Relaxed structures: P63/mmc Co(0001) on C2221 BaNb2O6(001)

9 cells of Co(0001) on 1 of BaNb2O6(001), with [1-210] along [1-10]; the film is strained by +4.7% and −4.5% in the plane and −0.1% along its normal. The learned potential PET-MAD placed the film on the substrate, for up to three pairs of terminations. DFT then relaxed up to 6 Å on each side of the interface, with the rest of the substrate held and the rest of the film rigid, and the same atoms of each slab alone.

The interface (Ba8Co54Nb16O48), relaxed in r2SCAN+rVV10:
126
Lattice="7.2419 0 0 -3.097 6.5462 0 0 0 44.8" pbc="T T F"
O 1.822 1.372 6.949
O 3.704 4.302 6.928
Ba 6.628 0.413 7.336
Ba 1.174 3.888 7.414
O -1.166 2.786 8.299
O -1.509 5.539 8.284
O 1.124 6.441 8.314
Nb 4.565 4.016 8.533
Nb 2.495 0.807 8.573
O 3.278 2.516 9.022
O 0.773 1.318 9.482
O 3.268 5.26 9.457
O 0.781 4.098 9.92
Nb -0.408 2.674 10.308
Nb 1.637 5.949 10.323
O 2.989 0.139 10.606
O 5.296 3.766 10.601
O 5.589 1.05 10.671
O 0.373 2.401 12.072
Ba 3.397 2.434 12.069
O 2.134 5.182 12.066
Ba -2.349 6.073 12.069
O 5.594 1.053 13.444
O 3.002 0.093 13.525
O 5.318 3.805 13.523
Nb -0.508 2.466 13.849
Nb 1.599 5.69 13.894
O 0.838 4.049 14.294
O 0.803 1.269 14.642
O 3.365 5.315 14.642
O 3.302 2.489 14.989
Nb 2.447 0.595 15.435
Nb 4.46 3.878 15.39
O -1.2 2.753 15.759
O -1.441 5.507 15.84
O 1.165 6.434 15.761
Ba 6.494 0.474 17.215
O 2.01 1.364 17.212
Ba 0.748 4.112 17.215
O 3.772 4.146 17.218
O -1.449 5.494 18.59
O -1.173 2.741 18.668
O 1.143 6.453 18.67
Nb 2.546 0.856 19.039
Nb 4.653 4.08 18.995
O 3.307 2.497 19.44
O 0.779 1.231 19.788
O 3.342 5.278 19.788
O 0.843 4.057 20.135
Nb -0.315 2.668 20.536
Nb 1.698 5.951 20.58
O 2.98 0.112 20.907
O 5.345 3.793 20.905
O 5.586 1.039 20.985
O 0.365 2.372 22.34
Ba 3.408 2.449 22.291
O 2.13 5.173 22.335
Ba -2.362 6.09 22.317
O 5.572 1.051 23.691
O 3.005 0.089 23.818
O 5.374 3.836 23.819
Nb -0.487 2.378 24.173
Nb 1.572 5.638 24.18
O 0.848 4.004 24.508
O 0.876 1.195 24.833
O 3.407 5.28 24.806
O 3.277 2.579 25.555
Nb 4.592 4.057 25.626
Nb 2.557 0.805 25.69
O -1.203 2.66 25.993
O 1.224 6.468 25.987
O -1.406 5.49 26.367
Co 3.225 2.605 27.76
Co 4.258 0.356 27.876
Co 5.678 2.606 27.883
Co 1.767 0.384 28.005
Co 0.83 2.602 28.003
Co -0.227 4.768 27.963
Co 2.191 4.753 28.007
Co 4.604 4.862 28.027
Co 6.619 0.442 28.068
Co 4.49 1.785 29.8
Co -0.339 1.804 29.921
Co 2.102 1.819 29.865
Co 3.436 3.927 29.876
Co -1.381 3.958 29.876
Co 1.024 3.979 29.935
Co 2.412 6.144 29.921
Co 0.017 6.163 29.869
Co -2.396 6.149 30.033
Co 1.773 0.477 31.931
Co 4.182 0.469 31.902
Co 0.727 2.639 31.924
Co 3.14 2.64 31.934
Co 5.548 2.628 31.903
Co -0.317 4.83 31.914
Co 2.109 4.823 31.925
Co 4.512 4.803 31.932
Co 6.589 0.457 31.951
Co -0.411 1.833 33.896
Co 2.003 1.833 33.896
Co 4.417 1.833 33.896
Co -1.444 4.015 33.896
Co 0.97 4.015 33.896
Co 3.384 4.015 33.896
Co -2.476 6.197 33.896
Co -0.062 6.197 33.896
Co 2.352 6.197 33.896
Co 1.886 0.378 35.895
Co 4.3 0.378 35.895
Co 6.714 0.378 35.895
Co 0.854 2.56 35.895
Co 3.268 2.56 35.895
Co 5.682 2.56 35.895
Co -0.178 4.742 35.895
Co 2.235 4.742 35.895
Co 4.649 4.742 35.895
Co -0.411 1.833 37.894
Co 2.003 1.833 37.894
Co 4.417 1.833 37.894
Co -1.444 4.015 37.894
Co 0.97 4.015 37.894
Co 3.384 4.015 37.894
Co -2.476 6.197 37.894
Co -0.062 6.197 37.894
Co 2.352 6.197 37.894

The strained slab of P63/mmc Co(0001) alone (Co54), relaxed in r2SCAN+rVV10:
54
Lattice="7.2419 0 0 -3.097 6.5462 0 0 0 23.04" pbc="T T F"
Co 1.822 0.411 6.593
Co 4.236 0.411 6.593
Co 6.65 0.412 6.593
Co 0.789 2.594 6.593
Co 3.203 2.594 6.593
Co 5.617 2.594 6.593
Co -0.243 4.776 6.593
Co 2.171 4.776 6.593
Co 4.585 4.776 6.593
Co -0.387 1.81 8.518
Co 2.027 1.81 8.518
Co 4.441 1.81 8.518
Co -1.419 3.992 8.518
Co 0.995 3.992 8.518
Co 3.409 3.992 8.518
Co -2.452 6.174 8.518
Co -0.038 6.174 8.518
Co 2.376 6.174 8.518
Co 1.733 0.468 10.554
Co 4.147 0.468 10.554
Co 6.561 0.468 10.554
Co 0.7 2.65 10.554
Co 3.114 2.65 10.554
Co 5.529 2.65 10.554
Co -0.332 4.832 10.554
Co 2.082 4.832 10.554
Co 4.496 4.832 10.554
Co -0.447 1.848 12.519
Co 1.967 1.848 12.519
Co 4.381 1.848 12.519
Co -1.479 4.03 12.519
Co 0.935 4.03 12.519
Co 3.349 4.03 12.519
Co -2.512 6.212 12.519
Co -0.098 6.212 12.519
Co 2.316 6.212 12.519
Co 1.851 0.393 14.518
Co 4.264 0.393 14.518
Co 6.678 0.393 14.518
Co 0.818 2.575 14.518
Co 3.232 2.575 14.518
Co 5.646 2.575 14.518
Co -0.214 4.758 14.518
Co 2.2 4.758 14.518
Co 4.614 4.758 14.518
Co -0.447 1.848 16.517
Co 1.967 1.848 16.517
Co 4.381 1.848 16.517
Co -1.479 4.03 16.517
Co 0.935 4.03 16.517
Co 3.349 4.03 16.517
Co -2.512 6.212 16.517
Co -0.098 6.212 16.517
Co 2.316 6.212 16.517

The interface (Ba8Co54Nb16O48), relaxed in r2SCAN+rVV10:
126
Lattice="7.2419 0 0 -3.097 6.5462 0 0 0 46.08" pbc="T T F"
O 3.86 4.379 6.746
Ba 6.509 0.42 7.263
O -1.523 5.83 7.947
O -1.224 2.82 8.239
Nb 4.405 3.844 8.342
O 1.178 6.463 8.41
O 3.188 2.394 8.584
Nb 2.454 0.582 8.891
O 0.743 1.361 9.374
O 3.404 5.247 9.41
O 0.797 4.133 9.964
Nb -0.428 2.788 10.193
Nb 1.817 5.882 10.189
O 5.242 3.762 10.523
O 2.921 0.09 10.635
O 5.586 1.023 10.62
O 0.318 2.397 12.016
O 2.192 5.186 12.046
Ba 3.38 2.449 12.089
Ba -2.403 6.079 12.094
O 5.594 1.053 13.398
O 3.002 0.093 13.478
O 5.318 3.805 13.476
Nb -0.508 2.466 13.803
Nb 1.599 5.69 13.847
O 0.838 4.049 14.248
O 0.803 1.269 14.595
O 3.365 5.315 14.595
O 3.302 2.489 14.943
Nb 4.46 3.878 15.344
Nb 2.447 0.595 15.388
O -1.2 2.753 15.712
O 1.165 6.434 15.715
O -1.441 5.507 15.793
Ba 6.494 0.474 17.168
O 2.01 1.364 17.165
Ba 0.748 4.112 17.168
O 3.772 4.146 17.171
O -1.449 5.494 18.543
O -1.173 2.741 18.621
O 1.143 6.453 18.624
Nb 4.653 4.08 18.948
Nb 2.546 0.856 18.992
O 3.307 2.497 19.393
O 0.779 1.231 19.741
O 3.342 5.278 19.741
O 0.843 4.057 20.088
Nb -0.315 2.668 20.489
Nb 1.698 5.951 20.534
O 2.98 0.112 20.86
O 5.586 1.039 20.938
O 5.345 3.793 20.858
Ba 3.261 2.53 22.194
O 0.373 2.349 22.279
O 2.16 5.209 22.293
Ba -2.338 6.1 22.274
O 5.703 0.977 23.675
O 2.991 0.353 23.822
O 5.097 3.742 23.759
Nb 1.491 5.89 24.046
Nb -0.449 2.454 24.143
O 0.578 4.207 24.226
O 0.964 1.524 24.954
O 3.098 5.135 25.012
Nb 4.559 4.031 25.551
O 3.319 2.598 25.94
O -1.161 2.815 25.916
Nb 2.477 0.713 25.984
O 1.067 6.418 25.988
O -1.569 5.541 26.118
Ba 1.055 3.925 26.791
O 1.99 1.155 27.802
Co 0.772 0.359 29.24
Co 3.211 0.305 29.299
Co 2.149 2.465 29.402
Co 4.561 2.526 29.431
Co -1.335 4.683 29.441
Co 3.505 4.692 29.439
Co 5.606 0.319 29.48
Co -0.33 2.526 29.554
Co 1.105 4.704 29.619
Co 3.407 1.677 31.319
Co -1.022 6.096 31.286
Co 0.985 1.689 31.352
Co 5.808 1.692 31.43
Co 2.398 3.845 31.411
Co 4.795 3.884 31.37
Co 3.817 6.084 31.36
Co -0.047 3.885 31.471
Co 1.381 6.088 31.455
Co 0.7 0.367 33.402
Co 3.105 0.366 33.385
Co 5.534 0.365 33.432
Co -0.332 2.544 33.423
Co 2.079 2.543 33.404
Co 4.486 2.55 33.382
Co -1.364 4.746 33.387
Co 1.059 4.729 33.43
Co 3.466 4.741 33.401
Co 0.961 1.731 35.379
Co 3.375 1.731 35.379
Co 5.789 1.731 35.379
Co -0.071 3.913 35.379
Co 2.343 3.913 35.379
Co 4.757 3.913 35.379
Co -1.103 6.095 35.379
Co 1.31 6.095 35.379
Co 3.724 6.095 35.379
Co 0.845 0.276 37.378
Co 3.259 0.276 37.378
Co 5.673 0.276 37.378
Co -0.188 2.458 37.378
Co 2.226 2.458 37.378
Co 4.64 2.458 37.378
Co -1.22 4.641 37.378
Co 1.194 4.641 37.378
Co 3.608 4.641 37.378
Co 0.961 1.731 39.377
Co 3.375 1.731 39.377
Co 5.789 1.731 39.377
Co -0.071 3.913 39.377
Co 2.343 3.913 39.377
Co 4.757 3.913 39.377
Co -1.103 6.095 39.377
Co 1.31 6.095 39.377
Co 3.724 6.095 39.377

The interface (Ba8Co54Nb16O48), relaxed in r2SCAN+rVV10:
126
Lattice="7.2419 0 0 -3.097 6.5462 0 0 0 46.08" pbc="T T F"
O 1.869 1.171 6.739
Ba 6.572 0.49 7.285
O -1.747 5.418 7.968
Nb 2.562 0.884 8.338
O 1.106 6.444 8.262
O -1.153 2.72 8.418
O 3.371 2.596 8.611
Nb 4.68 4.058 8.899
O 0.879 1.238 9.41
O 3.249 5.252 9.366
O 0.848 4.073 9.967
Nb -0.201 2.594 10.148
Nb 1.576 5.988 10.245
O 2.971 0.166 10.534
O 5.604 1.045 10.597
O 5.353 3.863 10.638
O 2.142 5.236 12.03
O 0.383 2.346 12.051
Ba 3.375 2.41 12.088
Ba -2.385 6.11 12.092
O 5.594 1.053 13.403
O 3.002 0.093 13.484
O 5.318 3.805 13.481
Nb -0.508 2.466 13.808
Nb 1.599 5.69 13.852
O 0.838 4.049 14.253
O 0.803 1.269 14.601
O 3.365 5.315 14.601
O 3.302 2.489 14.948
Nb 4.46 3.878 15.349
Nb 2.447 0.595 15.393
O -1.2 2.753 15.718
O 1.165 6.434 15.72
O -1.441 5.507 15.798
Ba 6.494 0.474 17.174
O 2.01 1.364 17.171
Ba 0.748 4.112 17.174
O 3.772 4.146 17.176
O -1.449 5.494 18.549
O -1.173 2.741 18.627
O 1.143 6.453 18.629
Nb 2.546 0.856 18.998
Nb 4.653 4.08 18.954
O 3.307 2.497 19.399
O 0.779 1.231 19.746
O 3.342 5.278 19.746
O 0.843 4.057 20.094
Nb -0.315 2.668 20.495
Nb 1.698 5.951 20.539
O 2.98 0.112 20.866
O 5.586 1.039 20.944
O 5.345 3.793 20.863
Ba 3.284 2.569 22.198
O 0.36 2.344 22.296
O 2.163 5.193 22.283
Ba -2.345 6.089 22.279
O 5.712 0.961 23.683
O 2.96 0.354 23.76
O 5.113 3.694 23.83
Nb -0.543 2.668 24.06
Nb 1.737 5.889 24.139
O 0.587 4.214 24.229
O 0.836 1.546 25.02
O 3.178 5.008 24.959
Nb 2.468 0.707 25.554
O 1.106 6.38 25.92
O 3.224 2.433 25.958
O -1.198 2.83 25.994
Nb 4.57 4.011 25.992
O -1.53 5.595 26.114
Ba 1.055 3.908 26.796
O 3.969 4.267 27.81
Co 4.183 5.718 29.243
Co 5.271 3.537 29.308
Co 1.433 1.395 29.448
Co 3.843 1.367 29.439
Co 2.864 3.574 29.41
Co -0.629 5.775 29.448
Co 6.285 1.367 29.487
Co 0.396 3.561 29.628
Co 1.751 5.788 29.559
Co 4.117 2.774 31.326
Co -1.771 4.888 31.294
Co 0.308 0.517 31.367
Co 2.715 0.575 31.378
Co 5.13 0.597 31.436
Co 1.726 2.76 31.417
Co 3.071 4.959 31.358
Co -0.736 2.718 31.463
Co 0.645 4.952 31.478
Co 1.373 1.411 33.408
Co 3.79 1.425 33.39
Co 6.213 1.412 33.439
Co 0.355 3.592 33.437
Co 2.767 3.605 33.411
Co 5.174 3.607 33.392
Co -0.697 5.774 33.394
Co 1.735 5.784 33.43
Co 4.144 5.781 33.409
Co 0.26 0.598 35.386
Co 2.674 0.598 35.386
Co 5.088 0.598 35.386
Co -0.772 2.78 35.386
Co 1.641 2.78 35.386
Co 4.055 2.78 35.386
Co -1.805 4.962 35.386
Co 0.609 4.962 35.386
Co 3.023 4.962 35.386
Co 1.525 1.325 37.385
Co 3.939 1.325 37.385
Co 6.353 1.325 37.385
Co 0.493 3.507 37.385
Co 2.907 3.507 37.385
Co 5.321 3.507 37.385
Co -0.54 5.689 37.385
Co 1.874 5.689 37.385
Co 4.288 5.689 37.385
Co 0.26 0.598 39.384
Co 2.674 0.598 39.384
Co 5.088 0.598 39.384
Co -0.772 2.78 39.384
Co 1.641 2.78 39.384
Co 4.055 2.78 39.384
Co -1.805 4.962 39.384
Co 0.609 4.962 39.384
Co 3.023 4.962 39.384
